Relaxed structures from a DFT study of Sr in place of Zr at the 180° domain wall on (010) in polar orthorhombic (Pca21) ZrO2

They can include metastable forms and reference structures, such as a clean host or a free molecule. Learned potentials proposed many of the starting structures, and made any amorphous part.

The defect with the wall at one place (O176SrZr87, charge -2), relaxed in r2SCAN+rVV10:
264
Lattice="5.0826 5.2714 0 -5.0826 5.2714 0 0.0003 -0.0006 55.8337" pbc="T T T"
O -1.371 1.568 0.104
O -3.912 6.336 0.103
O 1.171 6.336 0.103
O -1.371 6.839 0.104
Zr -0.046 2.659 1.25
Zr -2.588 5.244 1.25
Zr 2.495 5.244 1.25
Zr -0.046 7.931 1.25
O 1.165 1.639 2.578
O -1.306 3.663 2.567
O -3.848 4.24 2.567
O 1.235 4.24 2.567
O -1.376 6.263 2.578
O 3.706 6.263 2.578
O 1.165 6.911 2.578
O -1.307 8.934 2.567
Zr 2.472 2.641 3.806
Zr -0.07 5.261 3.806
Zr 5.013 5.261 3.806
Zr 2.472 7.912 3.806
O -1.302 1.569 5.027
O -3.844 6.333 5.027
O 1.239 6.332 5.027
O -1.303 6.84 5.027
O 1.353 3.735 5.179
O -1.188 4.166 5.179
O 3.895 4.166 5.179
O 1.353 9.006 5.179
Zr 0.041 2.525 6.291
Zr -2.501 5.376 6.292
Zr 2.582 5.376 6.291
Zr 0.041 7.796 6.292
O 1.774 1.882 7.342
O -0.767 6.019 7.342
O 4.316 6.019 7.342
O 1.774 7.153 7.342
O -0.8 3.393 7.927
O -3.341 4.508 7.927
O 1.741 4.508 7.927
O -0.8 8.664 7.927
Zr -2.549 2.775 8.973
Zr 2.534 2.775 8.973
Zr -0.007 5.125 8.973
Zr -0.007 10.397 8.973
O -1.259 1.437 9.992
O -3.801 6.464 9.992
O 1.282 6.464 9.992
O -1.259 6.708 9.992
O 1.285 3.834 10.341
O -1.256 4.066 10.341
O 3.826 4.066 10.341
O 1.285 9.106 10.341
Zr 0.007 2.479 11.348
Zr -2.534 5.422 11.348
Zr 2.548 5.421 11.348
Zr 0.007 7.75 11.348
O 1.827 1.923 12.354
O -0.715 5.977 12.354
O 4.368 5.977 12.354
O 1.827 7.194 12.354
O -0.716 3.343 13.032
O -3.257 4.557 13.032
O 1.826 4.557 13.032
O -0.716 8.615 13.032
Zr -2.532 2.785 14.046
Zr 2.55 2.785 14.046
Zr 0.009 5.116 14.046
Zr 0.009 10.387 14.046
O -1.248 1.432 15.045
O -3.79 6.469 15.045
O 1.293 6.469 15.045
O -1.248 6.703 15.045
O 1.283 3.829 15.393
O -1.258 4.072 15.393
O 3.824 4.072 15.393
O 1.283 9.1 15.393
Zr 0 2.489 16.421
Zr -2.542 5.411 16.42
Zr 2.541 5.411 16.421
Zr 0 7.761 16.421
O 1.751 1.874 17.459
O -0.79 6.027 17.459
O 4.293 6.027 17.459
O 1.751 7.145 17.459
O -0.761 3.385 18.043
O -3.302 4.515 18.043
O 1.78 4.515 18.043
O -0.761 8.657 18.043
Zr -2.49 2.739 19.103
Zr 2.592 2.739 19.103
Zr 0.051 5.162 19.103
Zr 0.051 10.433 19.103
O -1.168 1.533 20.207
O -3.71 6.368 20.206
O 1.373 6.368 20.206
O -1.168 6.804 20.206
O 1.246 3.696 20.358
O -1.296 4.205 20.358
O 3.787 4.205 20.357
O 1.245 8.967 20.357
Zr -0.055 2.627 21.59
Zr -2.597 5.275 21.59
Zr 2.486 5.275 21.59
Zr -0.056 7.898 21.59
O 1.257 1.607 22.822
O -1.377 3.624 22.802
O -3.918 4.278 22.801
O 1.164 4.277 22.801
O -1.284 6.295 22.822
O 3.798 6.295 22.823
O 1.257 6.878 22.822
O -1.377 8.895 22.8
Zr -0.019 0.028 24.148
Zr -0.02 5.299 24.148
Zr -2.561 7.874 24.148
Zr 2.522 7.873 24.148
O 1.197 3.7 25.282
O -1.345 4.202 25.283
O 3.738 4.202 25.281
O 1.197 8.971 25.282
O -1.342 1.525 25.42
O -3.883 6.377 25.419
O 1.2 6.376 25.419
O -1.341 6.797 25.418
Zr -0.087 2.738 26.628
Zr -2.629 5.164 26.627
Zr 2.454 5.164 26.627
Zr -0.087 8.009 26.627
O -1.811 3.393 27.609
O 3.271 3.393 27.606
O 0.731 4.508 27.609
O 0.728 9.781 27.606
O 0.856 1.839 28.161
O -1.684 6.066 28.158
O 3.4 6.064 28.16
O 0.859 7.109 28.158
Zr 0.021 0.141 29.302
Zr 0.02 5.413 29.301
Zr -2.52 7.761 29.301
Zr 2.564 7.757 29.301
O -1.292 4.081 30.245
O 3.788 4.081 30.241
O 1.251 9.09 30.238
O 1.249 3.822 30.25
O -1.241 1.423 30.604
O -3.78 6.478 30.595
O 1.302 6.471 30.595
O -1.241 6.698 30.596
Zr 0.013 2.791 31.676
Zr -2.535 5.11 31.676
Zr 2.554 5.109 31.68
Zr 0.014 8.064 31.675
O -1.827 3.321 32.592
O -4.388 4.592 32.571
O 0.722 4.569 32.614
O -1.827 8.589 32.592
O 0.767 1.918 33.304
O -1.759 5.982 33.299
O 3.319 5.964 33.319
O 0.789 7.169 33.282
Zr 0.083 0.144 34.391
Zr 0.069 5.443 34.379
Zr -2.475 7.746 34.375
Zr 2.63 7.729 34.37
O 1.345 9.13 35.136
O 1.331 3.882 35.294
O -1.211 4.027 35.273
O 3.866 4.017 35.288
O -1.19 1.371 35.732
O -3.715 6.528 35.659
O 1.343 6.544 35.694
O -1.197 6.672 35.679
Zr 0.066 2.816 36.729
Zr -2.452 5.09 36.712
Zr 2.571 5.105 36.733
Zr 0.07 8.101 36.712
O -4.27 4.578 37.381
O 0.633 4.692 37.585
O -1.792 3.316 37.696
O -1.752 8.672 37.723
O 0.856 2.117 38.36
O -1.833 5.967 38.439
O 2.935 6.005 38.442
O 0.608 7.349 38.52
Sr 0.032 0.096 39.369
Zr 0.065 5.455 39.413
Zr -2.476 7.738 39.468
Zr 2.57 7.747 39.474
O 1.288 3.926 40.385
O -1.214 4.043 40.415
O 1.386 9.039 40.602
O -1.319 9.167 40.572
O 1.279 6.479 40.839
O -1.201 6.603 40.833
O -1.316 1.462 40.924
O -3.685 6.656 40.978
Zr 0.048 2.804 41.763
Zr -2.506 5.11 41.782
Zr 2.58 5.107 41.78
Zr 0.02 8.04 41.806
O 0.757 4.567 42.83
O -1.766 3.386 42.881
O -4.352 4.585 42.852
O -1.779 8.634 42.926
O 0.665 1.967 43.594
O -1.833 5.975 43.554
O 3.224 5.966 43.571
O 0.713 7.21 43.566
Zr -0.018 0.166 44.483
Zr -0.005 5.429 44.48
Zr -2.562 7.742 44.501
Zr 2.551 7.752 44.484
O 1.281 9.126 45.545
O 1.276 3.864 45.551
O -1.259 4.058 45.557
O 3.821 4.06 45.571
O -1.314 1.433 45.938
O -3.856 6.477 45.944
O 1.228 6.48 45.931
O -1.309 6.695 45.929
Zr -0.006 8.064 46.848
Zr -0.007 2.793 46.855
Zr -2.55 5.114 46.854
Zr 2.531 5.121 46.855
O -1.823 3.354 47.929
O -4.362 4.546 47.93
O 0.718 4.548 47.931
O -1.825 8.624 47.93
O 0.665 1.936 48.615
O -1.875 5.968 48.613
O 3.209 5.968 48.615
O 0.668 7.206 48.611
Zr -0.046 0.154 49.552
Zr -0.048 5.427 49.552
Zr 2.493 7.75 49.552
Zr -2.589 7.751 49.552
O 1.239 3.838 50.626
O -1.302 4.066 50.625
O 3.781 4.067 50.626
O 1.239 9.109 50.626
O -1.347 1.448 50.974
O -3.888 6.455 50.974
O 1.194 6.457 50.973
O -1.347 6.719 50.973
Zr -0.035 2.777 51.93
Zr -2.576 5.127 51.93
Zr 2.507 5.127 51.93
Zr -0.035 8.049 51.93
O -1.744 3.424 53.058
O -4.285 4.479 53.058
O 0.797 4.48 53.058
O -1.744 8.696 53.058
O 0.689 1.877 53.614
O -1.852 6.027 53.614
O 3.23 6.027 53.614
O 0.689 7.148 53.614
Zr 2.416 2.528 54.605
Zr -0.126 5.375 54.605
Zr 4.957 5.376 54.605
Zr 2.416 7.799 54.605
O 1.158 3.742 55.801
O -1.384 4.161 55.801
O 3.699 4.161 55.801
O 1.158 9.014 55.801

The defect with the wall at one place (O176SrZr87, charge -2), relaxed in r2SCAN+rVV10:
264
Lattice="5.0826 5.2714 0 -5.0826 5.2714 0 0.0003 -0.0006 55.8337" pbc="T T T"
O -1.287 1.575 0.038
O -3.829 6.337 0.038
O 1.254 6.337 0.038
O -1.287 6.846 0.038
Zr 0.013 2.645 1.27
Zr -2.529 5.267 1.27
Zr 2.555 5.267 1.27
Zr 0.013 7.916 1.27
O 1.332 1.646 2.483
O -1.3 3.665 2.501
O -3.841 4.247 2.502
O 1.241 4.247 2.501
O -1.21 6.266 2.483
O 3.873 6.266 2.483
O 1.332 6.918 2.483
O -1.3 8.937 2.502
Zr -2.563 2.669 3.828
Zr 2.52 2.668 3.828
Zr -0.021 5.245 3.828
Zr -0.021 10.516 3.828
O -1.236 1.573 4.962
O -3.777 6.34 4.962
O 1.305 6.341 4.963
O -1.236 6.844 4.963
O 1.302 3.746 5.098
O -1.239 4.167 5.098
O 3.843 4.167 5.099
O 1.302 9.018 5.099
Zr 0.048 2.535 6.307
Zr -2.493 5.379 6.308
Zr 2.59 5.379 6.308
Zr 0.048 7.806 6.308
O 1.775 1.881 7.285
O -0.768 6.034 7.289
O 4.317 6.032 7.286
O 1.774 7.152 7.288
O -0.894 3.434 7.839
O -3.435 4.481 7.841
O 1.649 4.479 7.84
O -0.891 8.704 7.842
Zr -2.602 2.787 8.981
Zr 2.482 2.782 8.981
Zr -0.058 5.13 8.981
Zr -0.059 10.403 8.982
O -1.287 1.454 9.918
O -3.825 6.462 9.921
O 1.255 6.462 9.925
O -1.286 6.722 9.93
O 1.203 3.845 10.276
O -1.34 4.074 10.275
O 3.743 4.067 10.275
O 1.203 9.119 10.284
Zr -0.051 2.48 11.356
Zr -2.592 5.434 11.361
Zr 2.497 5.434 11.357
Zr -0.051 7.753 11.356
O 1.789 1.954 12.273
O -0.76 5.976 12.295
O 4.35 5.952 12.252
O 1.788 7.222 12.274
O -0.827 3.375 12.962
O -3.357 4.579 12.999
O 1.721 4.562 12.98
O -0.805 8.626 12.984
Zr -2.667 2.815 14.05
Zr 2.438 2.797 14.055
Zr -0.106 5.102 14.06
Zr -0.12 10.399 14.072
O 3.7 6.685 14.816
O 1.18 1.256 14.968
O 1.174 6.517 14.954
O -1.368 6.661 14.974
O 3.679 4.015 15.34
O 1.16 3.872 15.359
O -1.379 4 15.374
O 1.154 9.173 15.412
Zr -0.106 2.443 16.393
Zr -2.608 5.439 16.415
Zr 2.415 5.454 16.392
Zr -0.102 7.727 16.41
O 4.235 5.965 17.06
O -0.668 5.851 17.265
O 1.717 1.873 17.403
O 1.757 7.228 17.376
O -0.89 8.425 18.043
O -2.967 4.54 18.125
O 1.798 4.578 18.12
O -0.643 3.193 18.201
Sr -0.068 10.449 19.049
Zr 2.441 2.805 19.15
Zr -0.102 5.088 19.093
Zr -2.606 2.796 19.156
O 1.178 6.5 20.096
O -1.325 6.617 20.066
O 1.283 1.377 20.254
O -1.423 1.505 20.284
O 1.164 3.941 20.514
O -1.316 4.064 20.52
O 1.279 9.081 20.605
O 3.648 3.888 20.658
Zr -0.085 7.738 21.444
Zr -0.057 2.504 21.488
Zr -2.617 5.435 21.462
Zr 2.47 5.433 21.464
O -0.795 5.976 22.512
O 4.314 5.959 22.533
O 1.741 1.908 22.608
O 1.728 7.157 22.562
O -0.751 3.332 23.248
O 1.794 4.568 23.236
O -3.262 4.577 23.252
O -0.703 8.576 23.276
Zr -2.59 2.79 24.165
Zr 2.523 2.801 24.183
Zr -0.034 5.114 24.161
Zr -0.021 10.376 24.164
O -1.32 1.417 25.227
O 1.219 6.484 25.239
O -1.315 6.679 25.233
O -3.86 6.483 25.253
O 1.27 3.847 25.611
O -1.266 4.063 25.612
O 3.817 4.066 25.626
O 1.276 9.108 25.619
Zr -0.033 2.479 26.53
Zr -2.571 5.422 26.537
Zr 2.51 5.428 26.535
Zr -0.032 7.75 26.536
O 1.784 1.917 27.612
O -0.759 5.994 27.613
O 4.321 5.997 27.612
O 1.782 7.187 27.611
O -0.709 3.336 28.292
O -3.251 4.573 28.296
O 1.834 4.573 28.294
O -0.706 8.606 28.296
Zr -2.533 2.792 29.234
Zr 2.549 2.791 29.233
Zr 0.008 5.115 29.234
Zr 0.006 10.388 29.234
O -1.279 1.434 30.308
O -3.821 6.474 30.308
O 1.262 6.474 30.307
O -1.28 6.704 30.308
O 1.308 3.822 30.655
O -1.233 4.085 30.655
O 3.849 4.087 30.656
O 1.308 9.093 30.656
Zr -0.005 2.493 31.612
Zr -2.547 5.414 31.611
Zr 2.536 5.415 31.612
Zr -0.005 7.765 31.612
O 1.707 1.847 32.738
O -0.834 6.06 32.738
O 4.248 6.061 32.738
O 1.707 7.119 32.738
O -0.728 3.392 33.297
O -3.269 4.516 33.297
O 1.813 4.516 33.297
O -0.728 8.663 33.297
Zr -2.457 2.742 34.287
Zr 2.626 2.742 34.287
Zr 0.084 5.166 34.287
Zr 0.085 10.437 34.287
O -1.199 1.527 35.483
O -3.74 6.381 35.483
O 1.342 6.381 35.483
O -1.199 6.799 35.483
O 1.329 3.702 35.619
O -1.213 4.206 35.619
O 3.87 4.205 35.619
O 1.329 8.974 35.619
Zr 0.003 2.612 36.767
Zr -2.538 5.297 36.767
Zr 2.545 5.297 36.766
Zr 0.004 7.883 36.766
O 1.264 1.607 38.083
O -1.21 3.631 38.093
O -3.751 4.278 38.093
O 1.332 4.278 38.093
O -1.278 6.302 38.083
O 3.805 6.302 38.083
O 1.263 6.878 38.083
O -1.21 8.902 38.093
Zr -2.515 2.629 39.322
Zr -5.056 5.281 39.322
Zr 0.027 5.281 39.322
Zr -2.515 7.9 39.322
O 1.26 3.701 40.542
O -1.281 4.208 40.542
O 3.801 4.208 40.542
O 1.26 8.973 40.542
O -1.396 1.535 40.695
O -3.937 6.375 40.695
O 1.145 6.375 40.695
O -1.396 6.806 40.695
Zr -0.083 2.745 41.807
Zr -2.624 5.165 41.807
Zr 2.458 5.165 41.807
Zr -0.083 8.016 41.807
O -1.817 3.387 42.857
O 3.265 3.388 42.857
O -4.358 4.522 42.857
O 0.724 4.522 42.857
O 0.758 1.877 43.442
O -1.783 6.033 43.442
O 3.299 6.033 43.442
O 0.758 7.148 43.442
Zr -0.035 0.144 44.489
Zr -0.035 5.416 44.489
Zr -2.576 7.766 44.489
Zr 2.507 7.766 44.489
O 1.217 3.833 45.507
O -1.324 4.077 45.507
O 3.759 4.077 45.507
O 1.218 9.104 45.507
O -1.327 1.435 45.856
O -3.868 6.475 45.856
O 1.215 6.475 45.856
O -1.327 6.706 45.856
Zr -0.049 2.791 46.863
Zr -2.59 5.119 46.863
Zr 2.493 5.119 46.863
Zr -0.049 8.062 46.863
O -1.869 3.346 47.868
O 3.214 3.346 47.868
O 0.673 4.564 47.868
O 0.673 9.835 47.868
O 0.674 1.926 48.546
O -1.867 5.984 48.546
O 3.215 5.984 48.546
O 0.674 7.197 48.546
Zr -0.051 0.154 49.56
Zr -0.051 5.425 49.561
Zr -2.592 7.756 49.56
Zr 2.49 7.756 49.561
O 1.207 3.838 50.559
O -1.334 4.072 50.559
O 3.748 4.072 50.559
O 1.207 9.11 50.559
O -1.325 1.441 50.908
O -3.866 6.47 50.908
O 1.216 6.47 50.908
O -1.325 6.712 50.908
Zr -0.041 2.781 51.935
Zr -2.583 5.13 51.935
Zr 2.5 5.13 51.935
Zr -0.041 8.052 51.935
O -1.794 3.396 52.973
O -4.335 4.515 52.973
O 0.747 4.515 52.973
O -1.794 8.667 52.973
O 0.718 1.885 53.558
O -1.823 6.025 53.558
O 3.26 6.025 53.558
O 0.718 7.157 53.558
Zr -0.093 0.108 54.617
Zr -0.093 5.38 54.617
Zr -2.634 7.802 54.617
Zr 2.448 7.803 54.617
O 1.126 3.737 55.72
O -1.415 4.173 55.72
O 3.668 4.173 55.72
O 1.126 9.009 55.72

The defect with the wall at one place (O176SrZr87, charge -2), relaxed in r2SCAN+rVV10:
264
Lattice="5.0826 5.2714 0 -5.0826 5.2714 0 0.0003 -0.0006 55.8337" pbc="T T T"
O -1.293 1.568 0.061
O -3.834 6.336 0.061
O 1.248 6.336 0.061
O -1.293 6.839 0.061
Zr 0.02 2.647 1.258
Zr -2.522 5.257 1.258
Zr 2.561 5.256 1.258
Zr 0.02 7.918 1.258
O 1.3 1.637 2.516
O -1.271 3.665 2.52
O -3.812 4.238 2.519
O 1.27 4.238 2.519
O -1.242 6.265 2.516
O 3.841 6.265 2.516
O 1.299 6.909 2.516
O -1.271 8.936 2.52
Zr -2.541 2.653 3.813
Zr 2.542 2.653 3.813
Zr 0 5.249 3.813
Zr 0 10.52 3.813
O -1.222 1.565 4.982
O -3.763 6.336 4.982
O 1.319 6.335 4.982
O -1.222 6.837 4.982
O 1.364 3.742 5.122
O -1.177 4.159 5.122
O 3.905 4.159 5.122
O 1.364 9.013 5.122
Zr 0.091 2.525 6.292
Zr -2.45 5.376 6.292
Zr 2.632 5.376 6.292
Zr 0.091 7.796 6.292
O -0.718 0.748 7.3
O -0.718 6.02 7.3
O -3.259 7.152 7.3
O 1.823 7.152 7.3
O -0.799 3.41 7.87
O -3.34 4.49 7.87
O 1.742 4.49 7.87
O -0.799 8.681 7.87
Zr -2.524 2.775 8.971
Zr 2.559 2.775 8.971
Zr 0.017 5.125 8.97
Zr 0.017 10.397 8.97
O -1.219 1.443 9.947
O -3.76 6.457 9.947
O 1.323 6.457 9.947
O -1.218 6.715 9.947
O 1.292 3.834 10.292
O -1.249 4.066 10.293
O 3.833 4.066 10.292
O 1.292 9.105 10.292
Zr 0.03 2.479 11.348
Zr -2.511 5.421 11.348
Zr 2.571 5.421 11.348
Zr 0.03 7.75 11.348
O 1.847 1.925 12.313
O -0.695 5.975 12.313
O 4.387 5.975 12.314
O 1.846 7.196 12.314
O -0.724 3.354 12.983
O -3.266 4.545 12.982
O 1.816 4.545 12.983
O -0.726 8.626 12.982
Zr -2.527 2.779 14.045
Zr 2.555 2.78 14.045
Zr 0.014 5.12 14.045
Zr 0.014 10.39 14.044
O -1.226 1.44 15.01
O -3.768 6.459 15.006
O 1.316 6.457 15.009
O -1.225 6.713 15.007
O 1.27 3.824 15.348
O -1.271 4.076 15.348
O 3.811 4.077 15.347
O 1.269 9.093 15.344
Zr 0 2.495 16.429
Zr -2.542 5.406 16.427
Zr 2.54 5.402 16.431
Zr -0.001 7.767 16.43
O 1.741 1.872 17.429
O -0.803 6.03 17.434
O 4.276 6.033 17.439
O 1.736 7.137 17.435
O -0.81 3.394 17.997
O -3.359 4.499 17.984
O 1.724 4.502 17.997
O -0.82 8.667 17.991
Zr -2.51 2.722 19.108
Zr 2.562 2.729 19.114
Zr 0.025 5.176 19.113
Zr 0.026 10.439 19.11
O -1.185 1.536 20.214
O -3.719 6.366 20.176
O 1.359 6.359 20.202
O -1.184 6.813 20.204
O 1.176 3.679 20.305
O -1.366 4.232 20.29
O 3.714 4.229 20.288
O 1.178 8.937 20.272
Zr -0.112 2.668 21.607
Zr 2.434 5.239 21.61
Zr -2.651 5.253 21.598
Zr -0.1 7.94 21.602
O -1.691 3.511 22.618
O -4.261 4.433 22.554
O 0.867 4.391 22.649
O -1.679 8.779 22.617
O 1.154 1.684 22.897
O -1.391 6.221 22.929
O 3.687 6.214 22.94
O 1.154 6.946 22.914
Zr 0.091 0.097 24.222
Zr 0.076 5.408 24.224
Zr -2.468 7.782 24.213
Zr 2.645 7.75 24.214
O 1.302 9.034 25.04
O 1.312 3.803 25.217
O -1.232 4.099 25.188
O 3.844 4.088 25.199
O -3.724 6.468 25.436
O -1.198 1.413 25.537
O 1.332 6.484 25.503
O -1.208 6.72 25.495
Zr 0.037 2.811 26.621
Zr -2.469 5.123 26.603
Zr 2.561 5.108 26.62
Zr 0.056 8.094 26.6
O -4.256 4.57 27.272
O 0.669 4.677 27.496
O -1.769 3.35 27.597
O -1.723 8.69 27.629
O 0.91 2.079 28.191
O -1.787 5.992 28.299
O 3.005 6.05 28.28
O 0.651 7.333 28.38
Sr 0.039 0.094 29.253
Zr 0.072 5.451 29.302
Zr -2.464 7.744 29.357
Zr 2.583 7.753 29.36
O 1.292 3.916 30.264
O -1.211 4.05 30.304
O 1.392 9.036 30.488
O -1.313 9.174 30.461
O 1.292 6.474 30.712
O -1.192 6.61 30.712
O -1.308 1.465 30.804
O -3.677 6.654 30.853
Zr 0.056 2.803 31.654
Zr -2.5 5.112 31.672
Zr 2.589 5.109 31.673
Zr 0.029 8.041 31.696
O -4.342 4.586 32.735
O 0.766 4.569 32.71
O -1.757 3.384 32.764
O -1.769 8.632 32.81
O -1.817 5.976 33.437
O 0.73 7.209 33.447
O 0.681 1.966 33.477
O 3.241 5.966 33.453
Zr 0.001 0.167 34.375
Zr 0.013 5.429 34.369
Zr -2.544 7.741 34.392
Zr 2.568 7.752 34.374
O 1.291 3.866 35.429
O -1.243 4.057 35.436
O 3.836 4.058 35.45
O 1.296 9.128 35.424
O -1.293 1.429 35.821
O -3.835 6.481 35.828
O 1.248 6.484 35.813
O -1.287 6.69 35.812
Zr 0.01 2.795 36.742
Zr -2.532 5.111 36.741
Zr 2.548 5.119 36.742
Zr 0.011 8.066 36.735
O -1.824 3.343 37.796
O -4.363 4.558 37.797
O 0.717 4.561 37.797
O -1.827 8.612 37.796
O 0.682 1.944 38.503
O -1.858 5.961 38.501
O 3.226 5.961 38.503
O 0.685 7.214 38.499
Zr -0.011 0.161 39.442
Zr -0.012 5.434 39.443
Zr -2.553 7.744 39.442
Zr 2.529 7.743 39.443
O 1.268 3.857 40.477
O -1.273 4.047 40.477
O 3.81 4.048 40.477
O 1.268 9.128 40.477
O -1.305 1.418 40.864
O -3.846 6.485 40.865
O 1.237 6.487 40.864
O -1.304 6.69 40.864
Zr -0.01 2.794 41.8
Zr -2.552 5.111 41.8
Zr 2.531 5.111 41.8
Zr -0.011 8.065 41.801
O -1.848 3.339 42.838
O -4.389 4.565 42.839
O 0.693 4.565 42.838
O -1.848 8.611 42.838
O 0.67 1.942 43.545
O -1.871 5.962 43.545
O 3.211 5.962 43.545
O 0.67 7.213 43.545
Zr -0.025 0.161 44.502
Zr -0.025 5.432 44.502
Zr -2.567 7.743 44.502
Zr 2.516 7.743 44.502
O 1.25 3.855 45.52
O -1.291 4.049 45.52
O 3.791 4.049 45.52
O 1.25 9.127 45.52
O -1.312 1.419 45.904
O -3.853 6.485 45.904
O 1.229 6.485 45.904
O -1.312 6.69 45.904
Zr -0.022 2.793 46.86
Zr -2.563 5.111 46.86
Zr 2.519 5.111 46.86
Zr -0.022 8.064 46.86
O -1.851 3.343 47.887
O -4.392 4.561 47.887
O 0.691 4.561 47.887
O -1.851 8.614 47.887
O 0.671 1.935 48.58
O -1.87 5.969 48.581
O 3.212 5.969 48.581
O 0.671 7.207 48.58
Zr -0.037 0.155 49.559
Zr -0.037 5.426 49.559
Zr -2.579 7.749 49.559
Zr 2.504 7.749 49.559
O 1.235 3.84 50.582
O -1.307 4.064 50.582
O 3.776 4.064 50.582
O 1.235 9.111 50.582
O -1.318 1.439 50.935
O -3.859 6.465 50.935
O 1.223 6.465 50.935
O -1.318 6.71 50.935
Zr -0.022 2.778 51.93
Zr -2.563 5.126 51.93
Zr 2.52 5.126 51.93
Zr -0.022 8.049 51.93
O -1.763 3.4 52.998
O -4.304 4.504 52.998
O 0.778 4.504 52.998
O -1.763 8.671 52.999
O 0.724 1.885 53.581
O -1.818 6.019 53.581
O 3.265 6.019 53.581
O 0.724 7.156 53.581
Zr -0.082 0.107 54.611
Zr -0.082 5.378 54.611
Zr -2.623 7.797 54.611
Zr 2.46 7.797 54.611
O 1.165 3.74 55.747
O -1.377 4.163 55.747
O 3.706 4.163 55.747
O 1.165 9.012 55.747
